Relaxed structures from a DFT study of these cases:
- the reaction Ca(acac)* + Hacac(g) → Ca(acac)2* + H* (on O) at a top Ca atom (originally bonded to 5 O) on bare CaO(100)
- the reaction Ca(acac)2* + 2 H* (on O) → Ca vacancy holding 2 H + Ca(acac)2(g) at a top Ca atom (originally bonded to 5 O) on bare CaO(100)
- the reaction Ca* + 2 Hacac(g) → Ca vacancy holding 2 H + Ca(acac)2(g) at a top Ca atom (originally bonded to 5 O) on bare CaO(100)
- the etch reaction CaO(s) + 2 Hacac(g) → Ca(acac)2(g) + H2O(g) of bulk CaO (Fm-3m)
- a top Ca atom (originally bonded to 5 O) carrying 1 acac (the surface has 1 H on its O atoms) on bare CaO(100)
- a top Ca atom (originally bonded to 5 O) carrying 2 acac (the surface has 2 H on its O atoms) on bare CaO(100)

They can include metastable forms and reference structures, such as a clean host or a free molecule. Learned potentials proposed many of the starting structures, and made any amorphous part.

A slab (C10Ca48H16O52), relaxed in r2SCAN+rVV10 with the first 24 atoms held:
126
Lattice="12.1866 0 0 4.6871 11.2492 0 0 0 27.5" pbc="T T F"
O 0 0.001 6.023
Ca 9.844 0.47 6
O 7.499 0.938 6.024
Ca 5.157 1.407 6
O 2.812 1.876 6.024
Ca 12.656 2.345 6
O 10.311 2.813 6.023
Ca 7.969 3.282 6
O 5.623 3.75 6.023
Ca 3.282 4.218 6.001
O 13.123 4.688 6.023
Ca 10.781 5.157 6.001
O 8.436 5.625 6.024
Ca 6.093 6.094 6
O 3.749 6.563 6.024
Ca 13.593 7.032 6
O 11.249 7.5 6.023
Ca 8.906 7.969 6
O 6.562 8.437 6.024
Ca 4.219 8.906 6.001
O 14.061 9.375 6.024
Ca 11.718 9.844 6
O 9.374 10.313 6.023
Ca 7.031 10.781 6
O 6.089 6.093 8.33
O 8.908 7.972 8.336
O 4.215 8.911 8.348
O 7.03 10.787 8.345
Ca 0 0 8.363
O 9.842 0.472 8.356
Ca 7.498 0.939 8.369
O 5.159 1.409 8.352
Ca 2.815 1.875 8.362
O 12.653 2.346 8.355
Ca 10.312 2.813 8.369
O 7.972 3.274 8.365
Ca 5.631 3.753 8.363
O 3.284 4.218 8.352
Ca 13.123 4.691 8.368
O 10.786 5.151 8.36
Ca 8.435 5.63 8.353
Ca 3.751 6.566 8.364
O 13.588 7.031 8.351
Ca 11.244 7.496 8.366
Ca 6.565 8.436 8.361
Ca 14.061 9.372 8.365
O 11.719 9.842 8.355
Ca 9.372 10.308 8.366
Ca 3.303 4.229 10.733
O 8.446 5.605 10.695
Ca 6.132 6.101 10.747
O 6.553 8.458 10.746
Ca 4.226 8.897 10.746
Ca 11.702 9.816 10.742
Ca 7.035 10.773 10.738
O 12.184 0.005 10.771
Ca 9.84 0.467 10.754
O 7.503 0.941 10.793
Ca 5.163 1.414 10.755
O 2.818 1.882 10.768
Ca 12.659 2.349 10.752
O 10.307 2.814 10.809
Ca 7.983 3.327 10.757
O 5.642 3.741 10.78
O 13.127 4.685 10.785
Ca 10.738 5.167 10.756
O 3.736 6.567 10.759
Ca 13.578 7.029 10.763
O 11.246 7.487 10.784
Ca 8.89 7.926 10.767
O 14.056 9.375 10.775
O 9.378 10.322 10.765
O 6.041 6.117 12.984
O 8.889 8.011 13.029
O 9.836 0.453 13.105
Ca 7.466 0.821 13.099
O 5.17 1.41 13.11
Ca 2.822 1.856 13.109
O 12.681 2.34 13.099
O 7.977 3.212 13.126
Ca 5.559 3.797 13.149
O 3.297 4.216 13.09
Ca 13.243 4.683 13.106
O 10.877 5.112 13.067
Ca 3.774 6.589 13.117
O 13.596 7.025 13.104
O 4.21 8.924 13.106
Ca 14.076 9.354 13.116
O 11.711 9.834 13.098
Ca 9.339 10.302 13.107
O 7.025 10.802 13.083
Ca 4.704 11.231 13.107
Ca 10.399 2.704 13.203
Ca 11.224 7.57 13.218
Ca 6.553 8.478 13.164
Ca 8.202 5.91 13.714
H 10.687 5.156 14.021
H 7.985 3.328 14.088
O 9.798 3.778 15.255
O 6.824 4.464 15.269
O 10.306 6.554 15.252
O 7.101 7.387 15.349
H 4.886 8.94 15.804
H 4.975 2.813 15.921
C 5.917 4.738 16.11
C 6.122 7.246 16.131
C 9.539 3.996 16.476
C 5.544 6.023 16.531
C 9.975 6.454 16.471
C 5.475 8.52 16.63
C 5.173 3.558 16.699
H 8.211 2.383 16.84
H 9.178 8.371 16.834
H 6.247 9.247 16.888
C 9.605 5.253 17.099
H 10.908 8.25 17.148
H 9.888 2.035 17.239
H 4.24 3.841 17.183
H 4.732 6.082 17.243
C 9.113 2.803 17.293
C 9.953 7.732 17.266
H 5.817 3.075 17.439
H 4.811 8.361 17.478
H 9.331 5.303 18.144
H 8.913 3.045 18.335
H 9.746 7.577 18.323

A slab (C10Ca48H16O52), relaxed in r2SCAN+rVV10 with the first 24 atoms held:
126
Lattice="12.1866 0 0 4.6871 11.2492 0 0 0 27.5" pbc="T T F"
O 0 0.001 6.023
Ca 9.844 0.47 6
O 7.499 0.938 6.024
Ca 5.157 1.407 6
O 2.812 1.876 6.024
Ca 12.656 2.345 6
O 10.311 2.813 6.023
Ca 7.969 3.282 6
O 5.623 3.75 6.023
Ca 3.282 4.218 6.001
O 13.123 4.688 6.023
Ca 10.781 5.157 6.001
O 8.436 5.625 6.024
Ca 6.093 6.094 6
O 3.749 6.563 6.024
Ca 13.593 7.032 6
O 11.249 7.5 6.023
Ca 8.906 7.969 6
O 6.562 8.437 6.024
Ca 4.219 8.906 6.001
O 14.061 9.375 6.024
Ca 11.718 9.844 6
O 9.374 10.313 6.023
Ca 7.031 10.781 6
O 6.088 6.093 8.33
O 8.908 7.972 8.336
O 4.215 8.91 8.349
O 7.029 10.787 8.345
Ca 0 0 8.363
O 9.842 0.472 8.356
Ca 7.498 0.938 8.369
O 5.159 1.409 8.352
Ca 2.815 1.875 8.362
O 12.653 2.346 8.355
Ca 10.312 2.813 8.369
O 7.972 3.273 8.365
Ca 5.631 3.753 8.363
O 3.283 4.218 8.352
Ca 13.123 4.691 8.368
O 10.787 5.151 8.36
Ca 8.435 5.63 8.353
Ca 3.751 6.566 8.365
O 13.588 7.031 8.351
Ca 11.244 7.496 8.366
Ca 6.565 8.436 8.361
Ca 14.061 9.371 8.365
O 11.719 9.842 8.355
Ca 9.372 10.307 8.366
Ca 3.303 4.228 10.733
O 8.446 5.605 10.693
Ca 6.133 6.101 10.748
O 6.553 8.457 10.746
Ca 4.226 8.897 10.746
Ca 11.702 9.816 10.742
Ca 7.035 10.773 10.738
O 12.183 0.005 10.772
Ca 9.84 0.467 10.754
O 7.502 0.94 10.793
Ca 5.163 1.413 10.755
O 2.818 1.882 10.768
Ca 12.659 2.349 10.751
O 10.307 2.815 10.81
Ca 7.983 3.327 10.757
O 5.642 3.741 10.78
O 13.127 4.684 10.785
Ca 10.738 5.167 10.756
O 3.736 6.567 10.759
Ca 13.577 7.029 10.764
O 11.245 7.487 10.785
Ca 8.89 7.925 10.768
O 14.056 9.375 10.775
O 9.377 10.322 10.765
O 6.04 6.117 12.984
O 8.889 8.011 13.03
O 9.836 0.452 13.105
Ca 7.465 0.821 13.1
O 5.169 1.409 13.11
Ca 2.821 1.856 13.108
O 12.68 2.339 13.099
O 7.976 3.211 13.125
Ca 5.558 3.797 13.15
O 3.297 4.215 13.09
Ca 13.242 4.683 13.106
O 10.877 5.112 13.068
Ca 3.774 6.588 13.117
O 13.595 7.025 13.105
O 4.21 8.923 13.107
Ca 14.075 9.354 13.116
O 11.711 9.834 13.098
Ca 9.338 10.302 13.107
O 7.024 10.802 13.083
Ca 4.704 11.231 13.107
Ca 10.398 2.704 13.203
Ca 11.224 7.57 13.219
Ca 6.553 8.478 13.163
Ca 8.201 5.91 13.72
H 10.686 5.155 14.022
H 7.987 3.327 14.086
O 9.79 3.783 15.251
O 6.82 4.463 15.269
O 10.305 6.557 15.254
O 7.103 7.384 15.349
H 4.876 8.93 15.782
H 4.978 2.811 15.921
C 5.912 4.739 16.108
C 6.119 7.247 16.125
C 9.537 3.998 16.473
C 5.54 6.025 16.526
C 9.976 6.455 16.473
C 5.468 8.522 16.613
C 5.168 3.56 16.697
H 8.204 2.389 16.839
H 9.169 8.364 16.852
H 6.237 9.255 16.861
C 9.608 5.252 17.1
H 10.905 8.257 17.14
H 9.882 2.033 17.227
H 4.23 3.843 17.173
H 4.725 6.086 17.236
C 9.111 2.804 17.288
C 9.957 7.731 17.271
H 5.807 3.082 17.445
H 4.806 8.369 17.464
H 9.338 5.3 18.146
H 8.918 3.042 18.333
H 9.766 7.573 18.331

A slab (C10Ca48H16O52), relaxed in r2SCAN+rVV10 with the first 24 atoms held:
126
Lattice="12.1866 0 0 4.6871 11.2492 0 0 0 27.5" pbc="T T F"
O 0 0.001 6.023
Ca 9.844 0.47 6
O 7.499 0.938 6.024
Ca 5.157 1.407 6
O 2.812 1.876 6.024
Ca 12.656 2.345 6
O 10.311 2.813 6.023
Ca 7.969 3.282 6
O 5.623 3.75 6.023
Ca 3.282 4.218 6.001
O 13.123 4.688 6.023
Ca 10.781 5.157 6.001
O 8.436 5.625 6.024
Ca 6.093 6.094 6
O 3.749 6.563 6.024
Ca 13.593 7.032 6
O 11.249 7.5 6.023
Ca 8.906 7.969 6
O 6.562 8.437 6.024
Ca 4.219 8.906 6.001
O 14.061 9.375 6.024
Ca 11.718 9.844 6
O 9.374 10.313 6.023
Ca 7.031 10.781 6
O 9.841 0.466 8.344
O 12.655 2.342 8.346
O 7.964 3.282 8.343
O 3.286 4.221 8.346
O 10.784 5.158 8.326
O 7.03 10.775 8.347
Ca 12.184 0 8.363
Ca 7.5 0.943 8.366
O 5.154 1.407 8.351
Ca 2.809 1.876 8.361
Ca 10.307 2.813 8.359
Ca 5.63 3.753 8.368
Ca 13.123 4.686 8.358
Ca 8.438 5.622 8.36
O 6.092 6.1 8.375
Ca 3.755 6.562 8.37
O 13.596 7.033 8.351
Ca 11.247 7.502 8.361
O 8.901 7.973 8.36
Ca 6.562 8.437 8.37
O 4.224 8.902 8.359
Ca 14.06 9.377 8.367
O 11.717 9.844 8.351
Ca 9.375 10.309 8.366
Ca 9.834 0.478 10.739
Ca 5.156 1.396 10.734
Ca 12.639 2.351 10.743
Ca 3.279 4.219 10.743
O 13.141 4.685 10.745
Ca 10.758 5.154 10.729
O 8.432 5.64 10.731
Ca 13.577 7.029 10.732
Ca 7.036 10.778 10.747
O 7.493 0.939 10.771
O 2.811 1.88 10.76
O 10.306 2.797 10.751
Ca 7.986 3.32 10.775
O 5.621 3.763 10.78
Ca 6.143 6.097 10.776
O 3.763 6.563 10.794
O 11.246 7.512 10.765
Ca 8.902 7.942 10.751
O 6.569 8.424 10.833
Ca 4.229 8.903 10.766
O 14.064 9.369 10.774
Ca 11.701 9.841 10.765
O 9.369 10.306 10.78
O 16.863 11.248 10.76
O 10.863 5.125 12.951
O 6.984 10.822 13.038
Ca 12.164 0.027 13.097
O 9.837 0.461 13.083
Ca 7.521 0.947 13.113
O 5.148 1.412 13.084
Ca 2.778 1.878 13.104
O 12.649 2.333 13.101
O 7.921 3.285 13.072
Ca 5.602 3.652 13.091
O 3.276 4.218 13.087
Ca 13.104 4.66 13.108
Ca 3.636 6.568 13.105
O 13.594 7.037 13.087
Ca 11.336 7.472 13.148
O 8.909 7.937 13.062
O 4.224 8.897 13.122
Ca 14.059 9.401 13.112
O 11.721 9.846 13.104
Ca 10.311 2.785 13.179
O 5.994 6.033 13.182
Ca 9.391 10.42 13.205
Ca 6.531 8.594 13.261
Ca 8.733 5.437 13.592
H 8.892 8.03 14.029
H 6.265 6.216 14.1
O 10.17 6.766 15.216
O 7.211 7.141 15.224
O 9.718 3.906 15.325
O 8.588 9.62 15.274
H 11.856 2.251 15.849
H 11.944 8.402 16.014
C 10.673 3.991 16.148
C 10.995 6.478 16.128
C 7.477 7.178 16.471
C 8.562 9.423 16.515
C 11.279 5.181 16.591
C 11.243 2.682 16.652
C 11.728 7.637 16.765
H 10.431 1.984 16.86
H 7.938 5.156 16.895
H 6.222 5.535 17.034
C 8.022 8.278 17.138
H 10.222 10.647 17.056
H 3.972 0.178 17.234
C 7.225 5.912 17.245
H 12.644 7.336 17.27
H 12.043 5.09 17.353
C 9.192 10.485 17.385
H 11.872 2.8 17.533
H 11.06 8.097 17.5
H 8.133 8.2 18.211
H 7.35 6.036 18.318
H 9.183 10.235 18.445

A slab (C10Ca48H16O52), relaxed in r2SCAN+rVV10 with the first 24 atoms held:
126
Lattice="12.1866 0 0 4.6871 11.2492 0 0 0 27.5" pbc="T T F"
O 0 0.001 6.023
Ca 9.844 0.47 6
O 7.499 0.938 6.024
Ca 5.157 1.407 6
O 2.812 1.876 6.024
Ca 12.656 2.345 6
O 10.311 2.813 6.023
Ca 7.969 3.282 6
O 5.623 3.75 6.023
Ca 3.282 4.218 6.001
O 13.123 4.688 6.023
Ca 10.781 5.157 6.001
O 8.436 5.625 6.024
Ca 6.093 6.094 6
O 3.749 6.563 6.024
Ca 13.593 7.032 6
O 11.249 7.5 6.023
Ca 8.906 7.969 6
O 6.562 8.437 6.024
Ca 4.219 8.906 6.001
O 14.061 9.375 6.024
Ca 11.718 9.844 6
O 9.374 10.313 6.023
Ca 7.031 10.781 6
O 9.844 0.465 8.345
O 12.661 2.342 8.343
O 7.965 3.279 8.331
O 10.786 5.159 8.337
O 11.715 9.838 8.347
O 7.03 10.778 8.349
Ca 12.186 0.002 8.361
Ca 7.501 0.939 8.364
O 5.155 1.41 8.352
Ca 2.815 1.881 8.36
Ca 10.31 2.816 8.359
Ca 5.631 3.753 8.366
O 3.287 4.222 8.352
Ca 13.12 4.688 8.365
Ca 8.441 5.623 8.357
O 6.087 6.1 8.373
Ca 3.75 6.56 8.371
O 13.591 7.033 8.356
Ca 11.242 7.497 8.366
O 8.902 7.975 8.364
Ca 6.564 8.437 8.368
O 4.221 8.903 8.354
Ca 14.053 9.377 8.363
Ca 9.377 10.308 8.369
Ca 9.833 0.479 10.738
Ca 5.169 1.407 10.74
Ca 12.652 2.351 10.733
O 10.326 2.798 10.745
O 8.425 5.643 10.697
Ca 13.559 7.029 10.743
Ca 4.201 8.91 10.741
Ca 7.048 10.795 10.741
O 7.497 0.928 10.755
O 2.822 1.883 10.765
Ca 7.993 3.317 10.753
O 5.626 3.774 10.789
Ca 3.293 4.222 10.758
O 13.141 4.688 10.761
Ca 10.742 5.157 10.766
Ca 6.144 6.083 10.765
O 3.758 6.567 10.797
O 11.23 7.499 10.798
Ca 8.906 7.932 10.769
O 6.557 8.43 10.815
O 14.059 9.368 10.767
Ca 11.696 9.833 10.767
O 9.366 10.304 10.779
O 16.871 11.247 10.76
O 7.95 3.233 12.993
O 10.852 5.12 13.029
Ca 12.173 0.03 13.095
O 9.85 0.455 13.096
Ca 7.525 0.945 13.106
O 5.161 1.433 13.084
Ca 2.802 1.885 13.112
O 12.677 2.33 13.075
Ca 5.654 3.662 13.141
O 3.304 4.235 13.113
Ca 13.112 4.655 13.105
Ca 3.625 6.583 13.105
O 13.574 7.031 13.1
O 8.805 7.959 13.119
Ca 6.481 8.584 13.111
O 4.201 8.911 13.096
Ca 14.042 9.401 13.114
O 11.729 9.838 13.079
O 7.006 10.808 13.065
Ca 10.352 2.776 13.16
O 6.017 6.196 13.202
Ca 11.309 7.464 13.216
Ca 9.403 10.424 13.21
Ca 8.691 5.32 13.727
H 6.143 5.945 14.133
H 8.995 8.009 14.076
O 9.534 3.577 15.319
O 6.917 4.863 15.33
O 9.872 6.861 15.287
O 9.367 9.641 15.386
H 9.848 0.938 15.7
H 4.56 3.933 16.015
C 8.939 2.809 16.117
C 6.699 3.954 16.192
H 6.074 0.285 16.522
C 10.292 7.068 16.469
C 9.999 9.546 16.469
C 9.699 1.586 16.575
C 7.614 2.972 16.587
H 11.244 5.169 16.691
C 5.319 3.937 16.806
H 10.688 1.884 16.928
C 10.443 8.338 17.043
C 10.27 10.838 17.207
H 9.183 1.02 17.35
H 7.267 2.254 17.318
C 10.639 5.853 17.289
H 5.172 4.861 17.373
H 4.63 0.044 17.489
H 5.156 3.085 17.463
H 9.715 5.316 17.519
H 10.896 8.39 18.024
H 10.884 10.706 18.097
H 11.147 6.104 18.218
